Relaxed structures: In0.4375Ga0.5625As/In0.4375Al0.5625As on In0.9375Al0.0625P(001)

Each layer is strained to the substrate's lattice, and an alloy is one quasirandom cell.

Bulk In0.4375Al0.5625As, strained in its (001) plane (9 Al, 16 As and 7 In atoms), relaxed in r2SCAN+rVV10:
32
Lattice="8.2859 0 0 0 8.2859 0 0 0 11.6517" pbc="T T T"
Al 4.175 4.172 0.78
In 8.248 4.179 0.782
In 8.251 8.249 0.784
Al 4.177 8.252 0.789
As 2.176 4.253 2.187
As 2.168 8.177 2.212
As 6.1 4.143 2.299
As 6.115 8.285 2.323
In 2.122 2.086 3.668
Al 6.168 2.086 3.673
Al 2.118 6.2 3.662
Al 6.169 6.199 3.668
As 0 6.116 4.962
As 8.18 2.169 5.072
As 4.144 6.213 5.096
As 4.257 2.07 5.208
Al 4.17 4.174 6.506
Al 8.251 4.177 6.493
Al 4.175 8.253 6.507
In 8.248 8.252 6.499
As 2.076 4.145 7.805
As 2.178 0.002 7.895
As 6.2 4.255 7.919
As 6.099 8.18 8.009
In 2.134 2.096 9.44
In 6.158 2.094 9.44
In 2.131 6.193 9.44
Al 6.165 6.197 9.441
As 8.184 6.214 10.807
As 0.004 2.072 10.922
As 4.259 6.202 11.013
As 4.147 2.077 11.127

A superlattice of the two layers (14 Al, 48 As, 14 Ga and 20 In atoms), relaxed in r2SCAN:
96
Lattice="8.2859 0 0 0 8.2859 0 0 0 34.9444" pbc="T T T"
In 8.253 4.181 0.728
In 8.254 8.248 0.734
Ga 4.177 4.175 0.757
Ga 4.178 8.249 0.798
As 2.17 4.23 2.156
As 2.153 8.2 2.193
As 6.114 4.157 2.261
As 6.137 8.274 2.298
Ga 6.162 2.09 3.649
Ga 2.123 6.198 3.62
In 2.114 2.088 3.663
Ga 6.17 6.199 3.654
As 0.007 6.131 4.948
As 8.172 2.167 5.059
As 4.142 6.214 5.074
As 4.251 2.068 5.185
Ga 4.17 4.177 6.491
Ga 8.244 4.186 6.468
Ga 4.18 8.249 6.501
In 8.251 8.256 6.494
As 2.072 4.145 7.797
As 2.18 0.004 7.893
As 6.198 4.251 7.914
As 6.107 8.184 8.008
In 2.138 2.102 9.438
In 6.163 2.099 9.444
In 2.126 6.189 9.434
Ga 6.161 6.194 9.437
As 8.18 6.208 10.813
As 0.01 2.075 10.93
As 4.251 6.189 11.003
As 4.149 2.088 11.122
Ga 4.184 8.247 12.425
In 8.252 8.246 12.438
Ga 4.184 4.175 12.458
In 8.25 4.18 12.455
As 2.185 8.172 13.848
As 2.181 4.254 13.869
As 6.104 0.002 13.96
As 6.107 4.137 13.982
In 2.144 2.064 15.316
Ga 2.155 6.219 15.333
Ga 6.147 6.219 15.329
Ga 6.131 2.063 15.36
As 8.283 6.22 16.577
As 8.194 2.065 16.68
As 4.164 6.223 16.825
As 4.225 2.059 16.928
Al 4.174 4.169 18.229
In 8.247 4.177 18.209
In 8.249 8.25 18.219
Al 4.175 8.255 18.27
As 2.171 4.234 19.632
As 6.104 4.156 19.743
As 2.156 8.193 19.671
As 6.125 8.272 19.782
In 2.117 2.087 21.141
Al 6.169 2.089 21.12
Al 2.115 6.195 21.104
Al 6.172 6.197 21.132
As 0.004 6.114 22.42
As 8.172 2.169 22.534
As 4.138 6.212 22.55
As 4.263 2.07 22.665
Al 4.169 4.174 23.967
Al 8.25 4.177 23.953
Al 4.173 8.252 23.969
In 8.247 8.251 23.964
As 2.074 4.145 25.267
As 2.176 0.002 25.363
As 6.201 4.256 25.381
As 6.098 8.178 25.477
In 2.13 2.099 26.91
In 6.163 2.097 26.908
In 2.126 6.19 26.912
Al 6.168 6.193 26.91
As 8.181 6.208 28.291
As 0.004 2.076 28.406
As 4.26 6.192 28.477
As 4.147 2.087 28.591
Al 4.174 4.171 29.917
In 8.246 4.179 29.936
In 8.247 8.248 29.92
Al 4.175 8.252 29.886
As 2.184 4.259 31.34
As 2.188 8.169 31.319
As 6.087 0.004 31.435
As 6.089 4.137 31.457
In 2.146 2.065 32.787
Al 6.139 2.064 32.824
Al 2.147 6.221 32.807
Al 6.151 6.22 32.795
As 8.281 6.22 34.03
As 8.195 2.067 34.143
As 4.166 6.224 34.279
As 4.234 2.06 34.39
